Relaxed crystal structures

TiCo4Be3 (P4/mmm), relaxed in r2SCAN:
{"group": "P4/mmm", "cell": {"a": 3.772, "c": 5.386}, "sites": [["Ti", "1a", 0, 0, 0], ["Co", "4i", 0, 0.5, 0.2693], ["Be", "1b", 0, 0, 0.5], ["Be", "1c", 0.5, 0.5, 0], ["Be", "1d", 0.5, 0.5, 0.5]]}

Ti2ZnGa (P4/mmm), relaxed in r2SCAN:
{"group": "P4/mmm", "cell": {"a": 3.927, "c": 4.031}, "sites": [["Ti", "2e", 0, 0.5, 0.5], ["Zn", "1a", 0, 0, 0], ["Ga", "1c", 0.5, 0.5, 0]]}

TiMo7 (P4/mmm), relaxed in r2SCAN:
{"group": "P4/mmm", "cell": {"a": 4.449, "c": 6.305}, "sites": [["Ti", "1a", 0, 0, 0], ["Mo", "1b", 0, 0, 0.5], ["Mo", "1c", 0.5, 0.5, 0], ["Mo", "1d", 0.5, 0.5, 0.5], ["Mo", "4i", 0, 0.5, 0.2515]]}

PaTiTc2 (Fm-3m), relaxed in r2SCAN:
{"group": "Fm-3m", "cell": {"a": 6.528}, "sites": [["Pa", "4a", 0, 0, 0], ["Ti", "4b", 0.5, 0.5, 0.5], ["Tc", "8c", 0.25, 0.25, 0.25]]}

ZrVTc2 (Fm-3m), relaxed in r2SCAN:
{"group": "Fm-3m", "cell": {"a": 6.281}, "sites": [["Zr", "4a", 0, 0, 0], ["V", "4b", 0.5, 0.5, 0.5], ["Tc", "8c", 0.25, 0.25, 0.25]]}

TiTc2Sb (Fm-3m), relaxed in r2SCAN:
{"group": "Fm-3m", "cell": {"a": 6.299}, "sites": [["Ti", "4a", 0, 0, 0], ["Tc", "8c", 0.25, 0.25, 0.25], ["Sb", "4b", 0.5, 0.5, 0.5]]}

Ti2ZnAl (P4/mmm), relaxed in r2SCAN:
{"group": "P4/mmm", "cell": {"a": 2.804, "c": 8.048}, "sites": [["Ti", "2g", 0, 0, 0.2429], ["Zn", "1c", 0.5, 0.5, 0], ["Al", "1d", 0.5, 0.5, 0.5]]}

Ti2ZnIn (P4/mmm), relaxed in r2SCAN:
{"group": "P4/mmm", "cell": {"a": 4.032, "c": 4.271}, "sites": [["Ti", "2e", 0, 0.5, 0.5], ["Zn", "1a", 0, 0, 0], ["In", "1c", 0.5, 0.5, 0]]}

ZrNbTc2 (Fm-3m), relaxed in r2SCAN:
{"group": "Fm-3m", "cell": {"a": 6.444}, "sites": [["Zr", "4a", 0, 0, 0], ["Nb", "4b", 0.5, 0.5, 0.5], ["Tc", "8c", 0.25, 0.25, 0.25]]}
